Relaxed structures from a DFT study of SiH3Cl adsorbed on Si/Ti-terminated Ti5Si3(0001)

They can include metastable forms and reference structures, such as a clean host or a free molecule. Learned potentials proposed many of the starting structures, and made any amorphous part.

A slab (ClH3Si37Ti54, net moment 0.1 μB), relaxed in rev-vdW-DF2 with the first 48 atoms held:
95
Lattice="12.894 0 0 -6.447 11.1665 0 0 0 25" pbc="T T F"
Si 6.447 0.807 6
Si 2.525 1.458 6
Si 10.369 1.458 6
Ti 0 1.858 6
Ti 4.838 2.793 6
Ti 8.056 2.793 6
Si 0 4.529 6
Si 3.922 5.18 6
Si 8.972 5.18 6
Ti 6.447 5.58 6
Ti -1.609 6.515 6
Ti 1.609 6.515 6
Si 6.447 8.251 6
Si -2.525 8.902 6
Si 2.525 8.902 6
Ti 0 9.303 6
Ti -4.838 10.237 6
Ti 4.838 10.237 6
Ti 4.298 0 7.276
Ti 8.596 0 7.276
Ti -2.149 3.722 7.276
Ti 2.149 3.722 7.276
Ti -4.298 7.444 7.276
Ti 4.298 7.444 7.276
Ti 1.609 0.929 8.552
Ti 11.285 0.929 8.552
Ti 6.447 1.864 8.552
Si 3.922 2.264 8.552
Si 8.972 2.264 8.552
Si 0 2.915 8.552
Ti 4.838 4.651 8.552
Ti 8.056 4.651 8.552
Ti 0 5.586 8.552
Si -2.525 5.987 8.552
Si 2.525 5.987 8.552
Si 6.447 6.637 8.552
Ti -1.609 8.373 8.552
Ti 1.609 8.373 8.552
Ti 6.447 9.308 8.552
Si -3.922 9.709 8.552
Si 3.922 9.709 8.552
Si 0 10.36 8.552
Ti 4.298 0 9.829
Ti 8.596 0 9.829
Ti -2.149 3.722 9.829
Ti 2.149 3.722 9.829
Ti -4.298 7.444 9.829
Ti 4.298 7.444 9.829
Ti 4.872 2.815 11.032
Ti 8.041 2.802 11.044
Ti 6.445 5.54 11.032
Si 6.447 0.771 11.095
Si 2.571 1.485 11.123
Si 10.341 1.474 11.105
Ti 0.006 1.827 11.085
Si -0.005 4.5 11.087
Si 9.002 5.198 11.095
Ti -1.582 6.532 11.079
Ti 1.572 6.537 11.073
Si 6.447 8.197 11.123
Si -2.548 8.915 11.081
Si 2.548 8.921 11.087
Ti -0.001 9.271 11.079
Ti 4.868 10.248 11.085
Ti -4.865 10.253 11.087
Si 3.89 5.199 11.178
Ti -2.142 3.733 12.541
Ti 2.113 3.74 12.54
Ti -4.261 7.456 12.527
Ti 4.265 7.466 12.54
Ti -2.14 11.128 12.527
Ti 2.143 11.155 12.541
Ti 1.607 0.931 13.484
Ti 11.288 0.927 13.467
Ti 6.441 1.939 13.485
Ti 7.988 4.619 13.485
Ti -0.013 5.56 13.474
Ti -1.62 8.38 13.469
Ti 1.625 8.398 13.474
Ti 6.444 9.309 13.484
Si 3.909 2.251 13.554
Si 8.972 2.264 13.649
Si 6.452 6.656 13.554
Si -0.011 2.876 13.696
Ti 4.843 4.648 13.717
Si -2.503 6 13.687
Si 2.472 6.017 13.652
Si -3.957 9.729 13.695
Si 3.951 9.738 13.696
Si -0.001 10.334 13.687
H 6.27 1.931 15.317
H 7.91 4.771 15.317
Si 6.878 3.473 15.453
Cl 4.911 4.609 16.138
H 7.293 3.233 16.864

A slab (ClH3Si37Ti54, net moment 2.9 μB), relaxed in rev-vdW-DF2 with the first 48 atoms held:
95
Lattice="12.894 0 0 -6.447 11.1665 0 0 0 25" pbc="T T F"
Si 6.447 0.807 6
Si 2.525 1.458 6
Si 10.369 1.458 6
Ti 0 1.858 6
Ti 4.838 2.793 6
Ti 8.056 2.793 6
Si 0 4.529 6
Si 3.922 5.18 6
Si 8.972 5.18 6
Ti 6.447 5.58 6
Ti -1.609 6.515 6
Ti 1.609 6.515 6
Si 6.447 8.251 6
Si -2.525 8.902 6
Si 2.525 8.902 6
Ti 0 9.303 6
Ti -4.838 10.237 6
Ti 4.838 10.237 6
Ti 4.298 0 7.276
Ti 8.596 0 7.276
Ti -2.149 3.722 7.276
Ti 2.149 3.722 7.276
Ti -4.298 7.444 7.276
Ti 4.298 7.444 7.276
Ti 1.609 0.929 8.552
Ti 11.285 0.929 8.552
Ti 6.447 1.864 8.552
Si 3.922 2.264 8.552
Si 8.972 2.264 8.552
Si 0 2.915 8.552
Ti 4.838 4.651 8.552
Ti 8.056 4.651 8.552
Ti 0 5.586 8.552
Si -2.525 5.987 8.552
Si 2.525 5.987 8.552
Si 6.447 6.637 8.552
Ti -1.609 8.373 8.552
Ti 1.609 8.373 8.552
Ti 6.447 9.308 8.552
Si -3.922 9.709 8.552
Si 3.922 9.709 8.552
Si 0 10.36 8.552
Ti 4.298 0 9.829
Ti 8.596 0 9.829
Ti -2.149 3.722 9.829
Ti 2.149 3.722 9.829
Ti -4.298 7.444 9.829
Ti 4.298 7.444 9.829
Ti 4.866 2.81 11.029
Ti 8.027 2.81 11.028
Ti 6.447 5.547 11.029
Si 6.447 0.775 11.106
Si 2.566 1.481 11.12
Si 10.328 1.482 11.121
Ti 0 1.827 11.083
Si 0 4.5 11.09
Si 3.894 5.196 11.108
Si 8.999 5.196 11.106
Ti -1.581 6.532 11.085
Ti 1.58 6.532 11.083
Si 6.447 8.204 11.12
Si -2.551 8.918 11.091
Si 2.55 8.917 11.09
Ti -0.001 9.27 11.085
Ti -4.865 10.253 11.081
Ti 4.865 10.253 11.083
Ti -2.136 3.749 12.541
Ti 2.136 3.747 12.541
Ti -4.27 7.441 12.541
Ti 4.27 7.443 12.541
Ti -2.132 11.144 12.541
Ti 2.132 11.142 12.541
Ti 1.604 0.925 13.477
Ti 11.29 0.926 13.477
Ti 6.447 1.923 13.529
Ti 4.889 4.622 13.53
Ti 8.004 4.621 13.529
Ti 0.001 5.565 13.477
Ti -1.628 8.384 13.478
Ti 1.628 8.383 13.477
Ti 6.447 9.315 13.477
Si 3.909 2.257 13.599
Si 8.985 2.257 13.596
Si 6.447 6.652 13.599
Si 0 2.88 13.682
Si -2.492 6.005 13.705
Si 2.494 6.004 13.702
Si -3.951 9.726 13.678
Si 3.952 9.726 13.682
Si 0 10.322 13.704
H 6.446 2.086 15.382
Si 6.448 3.721 15.377
H 5.032 4.538 15.383
H 7.863 4.54 15.382
Cl 6.45 3.72 17.478
